Crystal record: In6O3N2 (C2/m)

In6O3N2 was modelled from Sc6N5 (C2/m; itself a constructed crystal) by replacing 60% of the N by O in an ordered pattern, then replacing Sc by In.

Method
The DFT code relaxed the cell in r2SCAN, with the DFT code's soft PAW datasets, plane waves to 500 eV, Gaussian smearing of 0.1 eV. A copy was also relaxed with the hybrid HSE06.

Computing times, on virtual CPUs of a shared AMD EPYC server
Method | k-points | One run
r2SCAN | 7×7×7 | 1.8 min on 1 CPU
r2SCAN (second run) | 7×7×7 | 79 s on 1 CPU
HSE06 | 7×7×7 | 2 min on 8 CPUs
One run is the wall time to compute the 11-atom cell from scratch, at fixed geometry with those k-points, plus any analysis of its bands, orbitals and charges, which differs between methods.

A machine-learned potential finds that this structure, once disturbed, distorts and gains at least 65 meV per atom. HSE06 tends to make a metal's bands too wide and its moments too large, so a GGA is often nearer to measurement. The density of states is a broadened average over interpolated bands, and can be 20% or more from the value at the Fermi level itself.

Properties
Property | r2SCAN | HSE06
Formation energy (eV/atom) | −0.486 | −0.273
Volume per atom (Å³) | 15.14 | 15.11
Density of states within 0.4 eV of E_F (states/eV per atom) | 0.23 | 0.18

It has no band gap in r2SCAN, and the states at the Fermi level are mainly In s and In p. It has none in HSE06 either.

Stability
At 0 K, PBEsol in a DFT program finds it unstable, with imaginary vibration at the zone centre (down to 260i cm⁻¹).

Structure
The crystal is monoclinic (C2/m). Its primitive cell in JSON:
{"lattice_angstrom": [[2.8836, -5.129, 0.223], [2.8836, 5.129, 0.223], [-1.5259, 0.0, 5.5121]], "species": ["O", "O", "O", "N", "N", "In", "In", "In", "In", "In", "In"], "fractional": [[0.0, 0.0, 0.0], [0.7711, 0.2289, 0.5], [0.2289, 0.7711, 0.5], [0.6856, 0.3144, 0.0], [0.3144, 0.6856, 0.0], [0.311, 0.311, 0.7435], [0.689, 0.689, 0.2565], [0.0583, 0.3845, 0.2418], [0.9417, 0.6155, 0.7582], [0.6155, 0.9417, 0.7582], [0.3845, 0.0583, 0.2418]]}